Relaxed structures from a DFT study of an O vacancy near the interface of amorphous HfO2 on amorphous In2O3

They can include metastable forms and reference structures, such as a clean host or a free molecule. Learned potentials proposed many of the starting structures, and made any amorphous part.

A periodic cell (Hf80In104O315, charge +2), relaxed in HSE06:
499
Lattice="11 11 0 -11 11 0 0 0 26.2338" pbc="T T T"
O -0.128 9.498 0.022
O -0.126 20.494 0.005
Hf -3.285 8.118 0.22
Hf 7.729 8.125 0.224
Hf -5.351 5.446 0.328
O -1.478 7.172 0.296
O -5.22 9.449 0.315
O 5.801 9.465 0.295
Hf -5.396 16.482 0.321
O -1.47 18.17 0.301
O -0.025 4.542 0.389
O -0.011 15.539 0.414
In 1.803 5.649 0.497
O 3.899 6.425 0.524
In 1.83 16.633 0.469
O 3.932 17.394 0.48
O -9.979 11.845 0.589
O 1.028 11.834 0.605
In -1.184 11.232 0.656
In 9.813 11.226 0.655
O -3.287 11.877 0.765
O 7.707 11.886 0.754
O 2.689 3.659 1.003
O 2.692 14.652 0.997
O -8.273 9.691 1.103
O 2.745 9.667 1.135
In -6.81 8.263 1.293
In 4.263 8.284 1.348
In 0.722 2.896 1.428
In -5.301 11.341 1.413
In 5.699 11.347 1.402
In 0.739 13.889 1.437
O -4.438 7.072 1.585
O 6.52 7.131 1.604
O -7.246 12.276 1.62
O 3.752 12.273 1.611
O -2.356 9.364 1.661
O 8.66 9.362 1.664
O -1.126 1.964 1.949
In -0.263 8.296 1.873
In -0.231 19.274 1.858
O 1.487 7.139 2.048
O -1.118 12.974 1.951
In 7.901 13.844 2.032
In -3.089 13.86 2.046
O 1.554 18.158 2.004
O -5.416 15.609 2.11
O 5.558 15.595 2.127
In -8.917 11.147 2.453
In 2.088 11.145 2.465
O -4.911 13.022 2.646
O 6.082 13.008 2.654
In -6.802 14.076 2.684
In 4.181 14.069 2.691
O 0.912 4.657 2.904
O 0.973 15.702 2.941
O 0.252 21.059 3.045
O 0.233 10.092 3.065
O -2.819 4.673 3.17
O -2.796 15.688 3.208
O 1.295 1.912 3.321
O -6.705 7.506 3.317
In -3.495 9.283 3.331
In 7.499 9.266 3.323
O -5.367 10.227 3.282
O 5.626 10.197 3.25
O 1.31 12.931 3.33
In -4.668 6.046 3.437
O 4.287 7.504 3.356
In -4.633 17.03 3.441
In -0.88 5.354 3.597
In -0.848 16.315 3.639
In 2.377 6.417 3.735
O -0.994 7.438 3.708
In 2.373 17.399 3.72
O -0.941 18.39 3.709
In -0.759 1.5 4.005
In -0.751 12.492 3.999
O 3.464 4.521 4.129
O -2.779 13.014 4.103
O 8.214 13.005 4.096
O 3.465 15.535 4.16
O 7.18 7.629 4.442
O -3.869 7.652 4.438
O -8.319 10.545 4.522
O 2.667 10.548 4.524
In 1.573 3.574 4.629
In -4.684 11.983 4.588
In 6.311 11.964 4.587
O 4.3 13.052 4.641
O -6.672 13.042 4.657
In 1.574 14.581 4.67
In -6.754 9.052 4.796
In 4.251 9.066 4.821
O -0.609 3.456 4.919
O 7.915 10.459 4.942
O -0.607 14.466 4.883
In 0.78 9.549 5.021
O -3.108 10.474 4.965
In 0.8 20.551 5.006
O 2.261 8.017 5.22
O 2.253 18.991 5.184
In -2.909 3.754 5.262
In -2.865 14.745 5.315
O -4.715 5.12 5.39
O -4.68 16.095 5.385
O 1.264 5.574 5.505
In -2.115 7.544 5.585
O 1.263 16.551 5.607
In -2.061 18.527 5.564
O -0.284 0.437 5.7
O -1.826 5.53 5.674
O -0.297 11.445 5.715
In 4.744 14.743 5.818
In -6.253 14.751 5.818
O -1.785 16.517 5.843
O 5.112 10.754 6.117
In -7.798 11.877 6.136
In 3.213 11.873 6.12
O -5.91 10.725 6.163
O -4.331 13.478 6.204
O 6.646 13.497 6.181
O 1.816 2.516 6.401
O -0.678 8.863 6.439
O 1.821 13.521 6.438
O -0.622 19.838 6.427
O -6.414 7.955 6.623
O 4.673 7.99 6.612
In -2.011 10.543 6.677
In 9.023 10.503 6.657
In -0.251 4.788 6.834
In 2.584 6.695 6.893
In 2.593 17.713 6.897
In -0.215 15.801 6.993
O 4.122 5.256 7.182
In -5.06 6.368 7.189
In 5.989 6.375 7.175
O 7.697 7.788 7.222
O -3.446 7.867 7.174
O 4.102 16.22 7.238
O -6.8 13.386 7.472
O 4.21 13.35 7.457
In 0.344 1.559 7.566
O -9.096 10.882 7.64
O 1.875 10.889 7.62
In 0.352 12.538 7.574
O -1.187 14.033 7.619
O -1.165 3.091 7.694
In 6.041 12.414 7.845
In -5.314 9.405 7.853
In 5.765 9.353 7.895
In -4.977 12.441 7.87
O 7.426 10.789 8.011
O 1.493 4.966 8.087
O -3.595 10.798 8.073
O 1.486 15.9 8.215
O 1.505 7.652 8.36
O 10.145 11.035 8.408
O -0.895 11.063 8.441
O 1.499 18.578 8.415
O -1.215 5.952 8.466
O -3.786 16.13 8.541
In 2.939 3.623 8.572
O -3.864 5.184 8.626
In 0.41 9.354 8.565
In 2.974 14.579 8.558
In 0.446 20.327 8.589
O 4.718 10.924 8.918
O -6.273 11.021 8.994
O -1.077 16.583 8.997
In -2.842 7.187 9.076
O 5.949 7.625 9.08
O -5.104 7.758 9.115
In -2.71 18.07 9.124
In -2.221 14.669 9.302
O 1.518 2.134 9.369
In -1.999 3.919 9.421
O 1.537 13.114 9.414
In 0.594 6.135 9.523
In 2.728 11.281 9.581
In -8.286 11.358 9.628
O -4.349 13.401 9.61
O -1.351 19.713 9.637
O -1.401 8.775 9.65
O 6.492 13.294 9.655
In 0.872 17.08 9.78
In -2.39 10.763 10.013
In 8.669 10.772 9.973
O 4.082 4.307 10.095
O 4.011 15.165 10.205
In 6.031 15.325 10.185
In -4.924 15.458 10.17
O -9.52 9.898 10.396
O 1.462 9.87 10.378
O -0.305 4.498 10.509
O -1.486 12.991 10.546
O -1.619 1.844 10.604
O 6.753 9.924 10.655
O -4.343 10.091 10.838
In 5.664 11.683 10.795
In -5.434 11.927 10.855
In 0.382 2.63 11.147
In 5.733 7.958 11.148
O -3.095 7.328 11.168
In -5.372 7.941 11.17
In 0.496 13.726 11.185
O -3.023 15.317 11.197
O -3.07 18.285 11.195
O -3.111 4.237 11.258
O 3.624 7.374 11.275
O 3.705 11.934 11.31
O -7.395 12.217 11.337
O 1.503 15.686 11.345
O 3.499 18.336 11.25
O 0.594 7.036 11.36
O 0.493 18.131 11.49
O -5.26 5.832 11.682
O 5.808 5.849 11.726
In -1.243 8.209 11.726
In -1.297 19.227 11.802
O 1.977 4.188 11.881
In 2.041 8.539 11.875
In 1.991 19.592 11.927
In 3.741 5.371 11.969
O 9.055 10.237 12.018
In 3.651 16.356 11.962
O -1.995 10.226 12.097
O -4.182 12.29 12.42
In 8.308 13.524 12.403
In -2.605 13.625 12.356
O 6.773 12.096 12.458
In 0.271 5.291 12.656
In -3.332 5.842 12.68
O -0.705 14.661 12.732
O 0.937 1.415 12.811
O 1.229 12.693 12.836
In -3.305 16.83 12.775
O -0.748 3.532 12.961
In 3.282 13.027 12.991
In -8.028 13.412 13.033
In 0.232 16.502 13.02
O -5.182 8.669 13.145
O 5.833 8.713 13.138
In -3.94 10.324 13.088
O -6.407 14.674 13.117
O 4.411 14.69 13.1
O -1.433 6.668 13.25
O 0.203 8.935 13.182
In 7.235 10.235 13.277
O 0.203 20.018 13.292
In 10.412 10.911 13.445
O -1.488 17.754 13.394
O -7.863 9.124 13.533
O 3.109 9.02 13.582
In -0.831 10.666 13.785
O -1.634 12.585 13.948
O 9.202 12.488 14.039
O 7.163 14.416 14.117
O -3.67 14.605 14.077
O 4.008 17.088 14.147
O 4.033 6.048 14.158
O 1.491 15.132 14.234
O 1.661 3.733 14.414
O 0.916 6.275 14.432
O -4.179 5.973 14.543
O -7.321 12.071 14.545
O 3.701 11.912 14.635
Hf 0.229 13.608 14.564
O -4.289 17.077 14.584
Hf 0.109 2.579 14.662
Hf -6.497 8.119 14.74
Hf 4.563 8.067 14.712
O 8.805 9.372 14.664
In -8.723 10.523 14.781
Hf -5.543 15.341 14.784
Hf 5.419 15.326 14.793
O 0.823 17.555 14.75
Hf -0.465 7.681 14.914
O -2.006 9.216 14.869
In 2.235 10.362 14.858
O -4 11.31 15.058
O 0.531 11.479 15.122
O 0.487 0.522 15.22
O 6.883 11.334 15.179
Hf -0.507 19.065 15.159
Hf 2.477 5.444 15.483
Hf -3.008 13.259 15.514
Hf 2.441 16.528 15.522
Hf 7.924 13.196 15.613
O -1.247 14.645 15.582
O -1.356 3.579 15.667
O 1.064 8.715 15.704
O 1.229 19.937 15.721
O -4.83 8.361 15.817
O 6.222 8.449 15.814
O 3.595 14.87 15.892
O 3.678 3.881 15.967
O -7.115 9.794 16.029
O 3.862 9.709 16.091
Hf -6.063 11.663 16.143
O -1.668 6.452 16.186
Hf 4.953 11.591 16.227
O -5.041 13.607 16.151
O 5.898 13.616 16.248
O 3.322 7.187 16.273
O -1.764 17.543 16.252
O 3.341 18.229 16.307
Hf -3.774 6.845 16.397
Hf 8.092 10.071 16.517
O -1.826 11.949 16.524
O 0.978 13.408 16.518
Hf -3.827 17.849 16.469
O -5.252 5.379 16.649
Hf -2.81 10.155 16.574
O 9.124 11.827 16.625
O 0.847 2.443 16.698
O -5.263 16.374 16.719
O -0.952 20.348 16.926
Hf -1.566 15.733 17.225
Hf -1.598 4.686 17.297
O 1.734 5.068 17.331
Hf 2.267 8.52 17.35
O -0.811 9.826 17.27
Hf 0.075 0.75 17.444
O -4.736 10.708 17.4
Hf 0.104 11.719 17.436
O -2.952 14.273 17.377
O 1.752 16.055 17.358
Hf 2.28 19.568 17.375
O -2.979 3.217 17.495
O 6.271 10.701 17.516
Hf 2.581 3.126 17.637
O -7.355 12.171 17.564
Hf 2.581 14.111 17.619
O -2.975 8.38 17.668
O 1.693 10.46 17.749
O 3.733 12.202 17.664
O 7.835 8.37 17.779
O -9.503 10.404 17.966
Hf -4.734 14.995 17.991
Hf 6.241 15.016 17.978
O 0.651 7.494 18.132
O 0.69 18.49 18.095
O -3.32 5.636 18.204
O -3.317 16.608 18.253
O 4.397 14.513 18.53
O -6.567 14.396 18.559
O -0.382 4.451 18.798
O 8.51 10.36 18.847
O -0.38 15.437 18.752
Hf -1.011 8.624 18.874
O -2.652 10.457 18.874
O 1.497 12.652 18.934
Hf -1.041 19.611 18.853
O 1.523 1.679 18.991
O -0.91 1.561 19.075
Hf 6.6 9.649 19.149
Hf -4.496 9.731 19.118
O -0.92 12.542 19.059
O 3.142 9.016 19.182
O -7.732 9.073 19.154
O -5.113 7.853 19.338
Hf 2.951 11.137 19.347
Hf 1.213 16.815 19.331
Hf 1.208 5.829 19.35
O 5.836 7.824 19.374
Hf -8.075 11.18 19.382
O 2.145 3.906 19.611
O 3.141 6.271 19.574
O 2.13 14.878 19.615
O 3.139 17.283 19.551
O -1.965 7.204 19.937
O 4.966 10.658 19.939
O -6.02 10.828 19.882
O -1.965 18.213 19.925
Hf 0.252 2.929 20.143
Hf 0.24 13.919 20.118
O -4.856 15.465 20.071
O 6.16 15.461 20.062
Hf -3.838 6.403 20.204
Hf -3.853 17.387 20.213
O -0.514 9.928 20.295
O -0.488 20.911 20.279
Hf -6.967 7.673 20.475
Hf 4.02 7.678 20.498
Hf -2.074 11.607 20.454
Hf 8.952 11.59 20.457
Hf -6.899 14.675 20.517
Hf 4.102 14.661 20.501
O 0.474 7.45 20.618
O -3.791 12.814 20.645
O 7.216 12.786 20.631
O 0.47 18.439 20.588
O 3.711 12.691 20.746
O -7.342 12.72 20.828
O -3.877 10.235 21.103
O 7.198 10.237 21.079
O 0.301 4.916 21.174
O -9.049 10.734 21.216
O 1.948 10.742 21.206
O 0.286 15.905 21.154
O -2.568 5.13 21.302
O -2.569 16.134 21.304
O -1.4 2.467 21.369
O -1.402 13.476 21.364
O 5.472 6.645 21.498
O -5.515 6.663 21.462
Hf 5.623 11.768 21.526
Hf -5.371 11.794 21.562
Hf 0.856 9.098 21.746
Hf 0.852 20.086 21.724
Hf -1.099 6.534 21.842
Hf 7.444 14.492 21.845
Hf -1.092 17.527 21.832
Hf -3.549 14.501 21.868
O 1.101 2.467 22.001
O 3.198 4.706 21.986
O -3.202 7.579 22.033
O 2.783 8.075 22.039
O 1.109 13.462 21.975
O 3.201 15.696 21.963
O -3.201 18.575 22.03
O 2.785 19.072 22.002
O 5.374 13.855 22.141
O -5.622 13.87 22.161
O -1.706 11.119 22.406
O 9.328 11.108 22.405
O -0.983 19.504 22.644
O -0.985 8.514 22.652
O -6.733 10.927 22.748
O 4.268 10.954 22.755
Hf -8.513 12.071 22.813
Hf 2.47 12.061 22.811
Hf -2.966 9.546 22.897
Hf 8.047 9.544 22.899
Hf 1.325 4.445 23.003
Hf 1.328 15.434 22.977
O 0.709 17.469 23.127
O -4.557 4.793 23.189
O 0.7 6.473 23.162
O -4.546 15.795 23.215
Hf -0.761 1.771 23.302
Hf -0.769 12.767 23.298
Hf -4.574 6.819 23.357
Hf 6.432 6.821 23.367
O -2.788 2.791 23.543
O 6.147 8.848 23.64
O -4.221 11.328 23.57
O 6.795 11.318 23.557
O -2.782 13.789 23.553
Hf -6.565 15.387 23.621
Hf 4.432 15.383 23.606
O -4.854 8.843 23.66
O 1.155 9.033 23.833
O -10.168 11.59 23.833
O 0.818 11.586 23.813
O -7.991 13.813 23.827
O 3.004 13.806 23.811
O 1.154 20.029 23.816
O -1.704 6.25 23.924
O -1.69 17.241 23.927
O 4.513 17.437 23.897
O -0.229 3.639 23.994
O 4.528 6.432 23.958
Hf 2.604 7.308 23.998
O -0.215 14.633 23.991
Hf 2.602 18.308 23.971
O 2.486 5.216 24.513
Hf 5.017 10.306 24.55
O 2.488 16.21 24.489
Hf -5.982 10.307 24.558
Hf -0.534 7.867 24.691
Hf -0.527 18.861 24.684
O -2.42 8.993 24.805
O 8.581 8.986 24.804
O -7.503 8.911 24.932
O 3.509 8.913 24.935
O -7.854 11.442 24.878
O 3.128 11.432 24.887
O -1.633 12.128 25.054
O 9.363 12.13 25.053
Hf -3.566 12.75 25.123
Hf 7.428 12.747 25.102
In -1.592 4.686 25.296
In -1.57 15.678 25.304
O -4.117 6.564 25.369
O -4.11 17.569 25.391
Hf -9.248 10.127 25.527
O -6.017 14.876 25.517
O 4.981 14.868 25.499
O 1.265 7.348 25.602
Hf 1.77 10.096 25.563
O -5.52 12.118 25.624
O 5.475 12.119 25.606
O 1.258 18.318 25.576
In -7.453 13.246 25.888
In 3.547 13.241 25.876
O -3.186 3.626 26.217
O -3.148 14.605 26.226

A periodic cell (Hf80In104O315), relaxed in HSE06:
499
Lattice="11 11 0 -11 11 0 0 0 26.2338" pbc="T T T"
O -0.129 9.497 0.023
O -0.124 20.499 0.038
Hf -3.286 8.128 0.241
O -1.484 7.166 0.295
Hf 7.712 8.122 0.254
O -5.208 9.463 0.29
O 5.779 9.46 0.311
O -1.486 18.171 0.308
O -0.004 4.543 0.413
Hf -5.431 5.515 0.357
O -0.004 15.542 0.406
Hf -5.425 16.504 0.359
O 3.874 6.452 0.525
O 3.87 17.463 0.529
In 1.792 5.677 0.577
In -1.175 11.231 0.636
In 9.829 11.234 0.639
O -9.949 11.848 0.578
O 1.041 11.851 0.574
In 1.788 16.683 0.585
O 7.735 11.847 0.748
O -3.269 11.852 0.739
O 2.713 3.674 0.995
O 2.714 14.676 0.996
O -8.25 9.703 1.111
O 2.735 9.709 1.103
In 0.764 2.9 1.433
In -6.753 8.311 1.392
In 4.215 8.304 1.38
In -5.274 11.349 1.402
In 5.727 11.349 1.414
In 0.76 13.898 1.421
O -4.487 7.137 1.637
O 6.518 7.116 1.635
O -7.218 12.287 1.609
O 3.779 12.286 1.616
O -2.351 9.331 1.694
O 8.64 9.33 1.71
O -1.092 1.958 1.915
In -0.273 8.313 1.906
O -1.101 12.96 1.912
In -0.284 19.324 1.925
In -3.059 13.852 2.045
In 7.952 13.855 2.049
O 1.509 7.22 2.07
O -5.425 15.608 2.13
O 5.573 15.622 2.128
O 1.49 18.223 2.077
In -8.889 11.157 2.461
In 2.108 11.159 2.458
O -4.883 13.02 2.636
O 6.12 13.034 2.627
In -6.801 14.076 2.707
In 4.205 14.078 2.701
O 1.017 4.741 2.908
O 1.008 15.741 2.899
O -2.698 4.718 2.989
O -2.7 15.714 2.983
O 0.227 10.139 3.068
O 0.217 21.156 3.091
O -5.355 10.204 3.237
O 1.361 1.95 3.299
O 5.654 10.227 3.269
O 1.35 12.949 3.29
In -4.41 5.903 3.441
O -6.806 7.586 3.367
O 4.195 7.593 3.36
In -3.525 9.204 3.355
In 7.48 9.217 3.379
In -4.411 16.904 3.439
In -0.827 5.315 3.634
In -0.833 16.32 3.626
O -0.932 7.42 3.748
In 2.358 6.446 3.788
In 2.355 17.457 3.787
O -0.952 18.422 3.754
In -0.711 1.437 3.94
In -0.718 12.454 3.937
O -2.749 13.024 4.109
O 8.256 13.015 4.105
O 3.49 4.521 4.175
O 3.492 15.515 4.166
O -3.792 7.56 4.468
O 7.191 7.566 4.474
O -8.327 10.568 4.505
O 2.674 10.561 4.508
In -4.659 11.961 4.569
In 6.35 11.973 4.567
O -6.644 13.029 4.647
O 4.369 13.016 4.643
In 1.582 3.605 4.67
In 1.584 14.609 4.653
O -0.558 3.413 4.773
O -0.557 14.422 4.79
In -6.782 9.066 4.857
In 4.215 9.059 4.861
O -3.093 10.453 4.932
In 0.798 9.57 5.029
O 7.888 10.45 4.979
In 0.799 20.599 5.065
O 2.237 8.03 5.293
O 2.233 19.046 5.293
O -4.572 5.003 5.407
O -4.574 16.004 5.404
In -2.696 14.566 5.548
In -2.675 3.558 5.557
O 1.275 5.576 5.577
In -2.022 7.492 5.635
O 1.278 16.583 5.564
In -2.033 18.499 5.642
O -0.307 0.452 5.697
O -1.754 5.467 5.688
O -0.293 11.444 5.673
O -1.771 16.471 5.675
In -6.199 14.732 5.811
In 4.804 14.728 5.797
O -5.9 10.704 6.129
In -7.786 11.878 6.12
In 3.211 11.873 6.123
O 5.08 10.694 6.179
O -4.313 13.389 6.224
O 6.7 13.381 6.221
O 1.823 2.53 6.431
O 1.828 13.513 6.394
O -0.63 8.873 6.453
O -0.648 19.879 6.47
O -6.348 7.924 6.616
O 4.632 7.928 6.635
In -1.996 10.52 6.648
In 8.986 10.531 6.693
In -0.223 4.921 7.036
In 2.618 6.713 6.994
In -0.242 15.925 7.007
In 2.615 17.719 6.975
In -4.974 6.328 7.138
In 6.018 6.339 7.133
O 4.192 5.214 7.219
O 7.596 7.821 7.182
O -3.386 7.854 7.179
O 4.17 16.212 7.198
O -1.349 3.082 7.418
O 4.22 13.353 7.435
O -1.362 14.084 7.427
In 0.34 1.543 7.534
In 0.34 12.549 7.491
O -6.781 13.347 7.452
O -9.116 10.872 7.559
O 1.889 10.874 7.598
In -5.006 12.337 7.846
In -5.238 9.292 7.872
In 5.697 9.337 7.89
In 6 12.353 7.853
O -3.588 10.748 8.027
O 1.596 5.004 8.139
O 7.388 10.737 8.095
O 1.553 15.969 8.128
O -0.897 6.412 8.342
O -0.931 17.413 8.327
O -0.865 11.076 8.378
O 10.124 11.071 8.403
In 2.96 3.569 8.548
In 2.999 14.615 8.527
O 1.654 18.647 8.535
O -3.681 5.118 8.56
O 1.69 7.671 8.569
In 0.396 9.257 8.578
O -3.741 16.105 8.605
In 0.345 20.229 8.584
O -6.303 10.889 8.916
O 4.687 10.973 9.002
In -2.711 7.127 9.071
O -5.054 7.573 9.079
O 5.948 7.668 9.115
In -2.742 18.125 9.08
In -2.262 3.443 9.335
O 1.529 13.136 9.297
In -2.31 14.428 9.329
O 1.541 2.103 9.359
In -8.342 11.258 9.546
In 2.661 11.323 9.589
O -4.385 13.301 9.613
O 6.62 13.37 9.569
In 0.721 6.024 9.733
O -1.41 8.839 9.689
In 0.7 17.02 9.703
O -1.476 19.863 9.71
O -0.478 4.257 9.925
In -2.378 10.737 9.962
In 8.592 10.78 10.049
O -0.579 15.303 9.994
O 4.112 15.18 10.127
In 6.089 15.481 10.141
O 4.043 4.139 10.183
In -4.973 15.423 10.165
O -9.609 9.876 10.379
O 1.374 9.96 10.438
O -1.707 1.743 10.614
O -1.718 12.735 10.638
O -4.29 9.879 10.658
In -5.394 11.623 10.772
In 5.534 11.899 10.828
O 6.597 10.054 10.868
In 0.453 13.859 10.984
In 0.437 2.871 11.118
In -5.305 7.939 11.141
O -3.045 7.252 11.162
In 5.682 7.962 11.171
O -3.091 18.247 11.161
O -3.125 4.237 11.255
O 3.586 7.405 11.279
O -7.336 11.963 11.257
O 3.557 12.167 11.331
O -3.164 15.175 11.302
O 3.581 18.396 11.272
O 0.457 7.158 11.438
O 1.73 15.651 11.444
O 0.415 18.063 11.435
O 1.669 4.787 11.506
O 5.738 5.839 11.718
O -5.233 5.86 11.718
In -1.309 8.254 11.796
In -1.326 19.243 11.781
In 3.653 5.387 11.95
In 1.999 8.57 11.857
In 3.676 16.376 11.904
In 1.948 19.515 11.856
O -2.034 10.254 12.099
O 8.899 10.205 12.2
In -2.924 13.426 12.342
In 8.32 13.562 12.391
O -4.391 12.013 12.503
O 6.662 12.285 12.476
In -3.288 5.809 12.721
O 0.886 12.672 12.685
In -3.335 16.801 12.722
O 1.174 1.783 12.774
O -0.766 3.671 12.821
In 0.01 16.214 12.816
In -7.773 13.067 12.933
In 0.242 5.499 12.969
In 6.983 10.341 13.14
In 3.038 13.265 13.063
O -6.595 14.692 13.123
O 4.467 14.71 13.1
O -5.197 8.678 13.152
O 5.81 8.652 13.194
In -0.49 11.072 13.192
O 0.181 19.986 13.233
O 0.171 9.104 13.263
In -3.797 10.169 13.342
O -1.477 6.79 13.392
O -1.577 17.841 13.402
O -7.937 9.032 13.543
O 3.088 9.071 13.546
In 10.116 10.687 13.82
O -1.671 12.736 13.882
O 9.291 12.588 13.996
O -3.849 14.451 14.074
O 7.239 14.543 14.104
O 4.018 6.079 14.191
O 1.696 14.747 14.227
O 4.027 17.059 14.163
O 1.453 4.136 14.308
Hf 0.179 2.638 14.548
O 0.841 17.273 14.535
O -4.212 6.044 14.554
O -7.314 11.938 14.585
O 3.668 11.996 14.577
O -4.196 16.963 14.597
O 0.857 6.599 14.654
Hf -6.515 8.073 14.695
Hf 4.491 8.101 14.741
Hf 0.18 13.602 14.713
O -2.283 9.257 14.794
In -8.8 10.394 14.794
In 2.246 10.436 14.817
Hf -5.628 15.355 14.802
Hf 5.433 15.361 14.764
O 8.972 9.266 14.963
Hf -0.495 18.739 14.966
O 0.515 0.53 15.11
Hf -0.526 8.044 15.07
O 6.956 11.335 15.126
O 0.5 11.537 15.052
O -4.051 11.399 15.159
Hf 2.408 5.541 15.522
Hf 2.456 16.464 15.475
O -1.296 3.664 15.615
Hf -3.064 13.279 15.56
Hf 7.962 13.283 15.569
O -1.285 14.678 15.619
O 1.062 19.793 15.724
O -4.91 8.399 15.846
O 1.158 8.904 15.764
O 3.58 3.896 15.921
O 6.127 8.363 15.864
O 3.636 14.87 15.941
O -7.196 9.746 16.073
O 3.859 9.78 16.065
Hf -6.082 11.63 16.196
Hf 4.945 11.646 16.181
O -5.1 13.643 16.225
O 5.928 13.628 16.208
O -1.701 6.588 16.261
O 3.309 7.236 16.321
O -1.691 17.51 16.257
O 3.264 18.191 16.265
Hf -3.814 6.893 16.408
Hf -3.807 17.864 16.438
O 0.945 2.438 16.548
Hf -2.86 10.182 16.547
O -1.823 11.954 16.522
Hf 8.18 10.187 16.631
O 9.161 11.973 16.567
O 0.907 13.386 16.622
O -5.271 5.406 16.66
O -5.289 16.401 16.7
O -0.874 9.655 17.064
Hf -1.575 4.768 17.243
Hf -1.592 15.737 17.293
O 1.72 16.047 17.323
Hf 2.263 19.569 17.342
O -0.819 20.84 17.315
O -2.966 3.304 17.429
O 1.71 5.09 17.363
Hf 2.274 8.564 17.401
O 6.231 10.694 17.45
O -2.977 14.271 17.421
Hf 0.097 0.75 17.451
O -4.755 10.713 17.458
Hf 0.062 11.7 17.454
Hf 2.554 3.143 17.623
O -7.293 12.218 17.629
O 3.687 12.201 17.615
Hf 2.594 14.127 17.648
O -3.098 8.432 17.723
O 7.987 8.406 17.731
O -9.337 10.481 17.816
O 1.593 10.452 17.904
Hf -4.769 15.028 17.985
Hf 6.245 15.046 17.968
O 0.651 7.531 18.136
O 0.659 18.502 18.129
O -3.343 5.672 18.216
O -3.328 16.639 18.237
O -6.608 14.496 18.545
O 4.417 14.466 18.554
O -0.401 4.46 18.776
Hf -1.057 8.641 18.846
O -2.57 10.459 18.843
O -0.382 15.449 18.787
O 8.332 10.503 18.888
Hf -0.994 19.622 18.901
O 1.504 1.686 18.953
O 1.515 12.688 18.974
O -0.91 1.554 19.081
Hf -4.437 9.694 19.125
O -0.905 12.551 19.056
O -7.819 9.043 19.177
O 3.234 9.073 19.194
Hf 6.516 9.711 19.15
Hf 1.211 16.836 19.348
Hf 1.19 5.839 19.356
O 5.863 7.841 19.364
O -5.149 7.853 19.366
Hf -8.057 11.164 19.361
Hf 2.941 11.186 19.389
O 2.122 3.913 19.622
O 3.117 6.312 19.557
O 2.144 14.913 19.616
O 3.137 17.29 19.569
O -1.977 7.235 19.926
O -6.026 10.732 19.917
O 4.976 10.794 19.922
O -1.976 18.211 19.956
Hf 0.238 2.941 20.133
Hf 0.258 13.934 20.135
O -4.857 15.474 20.075
O 6.15 15.483 20.064
Hf -3.855 6.41 20.212
Hf -3.851 17.409 20.23
O -0.507 9.926 20.265
O -0.528 20.934 20.321
Hf -6.982 7.692 20.501
Hf 4.019 7.68 20.508
Hf -2.065 11.615 20.461
Hf 8.927 11.619 20.468
Hf -6.908 14.669 20.515
Hf 4.112 14.682 20.525
O 0.468 7.45 20.63
O -3.791 12.809 20.634
O 0.46 18.472 20.61
O 7.207 12.816 20.658
O -7.32 12.709 20.785
O 3.667 12.728 20.818
O -3.82 10.241 21.078
O 7.134 10.23 21.121
O 0.282 4.923 21.17
O -9.059 10.745 21.207
O 1.938 10.749 21.217
O 0.302 15.928 21.163
O -2.569 5.148 21.297
O -2.569 16.134 21.314
O -1.403 2.492 21.369
O -1.389 13.471 21.351
O -5.525 6.673 21.494
O 5.475 6.673 21.501
Hf -5.367 11.779 21.552
Hf 5.639 11.791 21.582
Hf 0.847 9.102 21.748
Hf -1.105 6.545 21.848
Hf 0.85 20.107 21.764
Hf -3.57 14.506 21.859
Hf 7.45 14.513 21.864
Hf -1.104 17.541 21.854
O 1.104 2.478 21.987
O 3.2 4.717 21.97
O -3.201 7.586 22.038
O 2.77 8.078 22.034
O 1.107 13.481 21.996
O 3.205 15.716 21.977
O 2.772 19.079 22.036
O -3.205 18.578 22.055
O -5.63 13.861 22.153
O 5.379 13.878 22.161
O -1.678 11.116 22.4
O 9.297 11.127 22.42
O -0.992 8.522 22.655
O -6.739 10.942 22.744
O -0.993 19.518 22.67
O 4.26 10.935 22.755
Hf -8.516 12.078 22.81
Hf 2.492 12.082 22.818
Hf -2.96 9.555 22.902
Hf 8.035 9.553 22.915
Hf 1.322 4.453 22.998
Hf 1.328 15.457 23
O -4.549 4.809 23.204
O 0.683 6.474 23.163
O -4.559 15.802 23.202
O 0.695 17.478 23.151
Hf -0.764 1.782 23.297
Hf -0.758 12.781 23.292
Hf -4.562 6.828 23.381
Hf 6.432 6.825 23.392
O -4.22 11.326 23.533
O -2.783 13.773 23.521
O 8.212 13.78 23.537
O -4.857 8.855 23.642
O 6.773 11.329 23.559
Hf -6.577 15.402 23.626
Hf 4.431 15.406 23.63
O 6.143 8.849 23.669
O 1.139 9.03 23.839
O -10.172 11.588 23.807
O 0.833 11.594 23.819
O -7.992 13.821 23.819
O 3.017 13.823 23.825
O 1.142 20.031 23.849
O -1.722 6.254 23.931
O 4.52 6.451 23.949
O -1.71 17.253 23.941
O -0.227 3.648 23.998
Hf 2.592 7.312 24.01
O -0.228 14.649 23.991
O 4.528 17.453 23.95
Hf 2.596 18.311 24.012
O 2.493 5.221 24.49
O 2.497 16.223 24.493
Hf -5.985 10.31 24.555
Hf 5.014 10.311 24.569
Hf -0.539 7.866 24.705
Hf -0.542 18.87 24.716
O -2.433 8.995 24.814
O 8.567 8.998 24.83
O -7.505 8.933 24.922
O 3.489 8.931 24.926
O -7.856 11.456 24.877
O 3.147 11.459 24.884
O -1.624 12.12 25.03
O 9.38 12.129 25.041
Hf -3.553 12.754 25.111
Hf 7.447 12.757 25.124
In -1.572 4.703 25.325
In -1.573 15.697 25.322
O -4.134 6.573 25.41
O -4.13 17.565 25.412
Hf 1.758 10.14 25.543
O -6.014 14.901 25.517
O 4.991 14.907 25.522
O 1.246 7.316 25.602
Hf -9.232 10.133 25.555
O -5.507 12.128 25.603
O 5.492 12.131 25.62
O 1.248 18.315 25.603
In -7.434 13.257 25.888
In 3.571 13.259 25.893
O -3.124 3.573 26.202
O -3.129 14.569 26.192
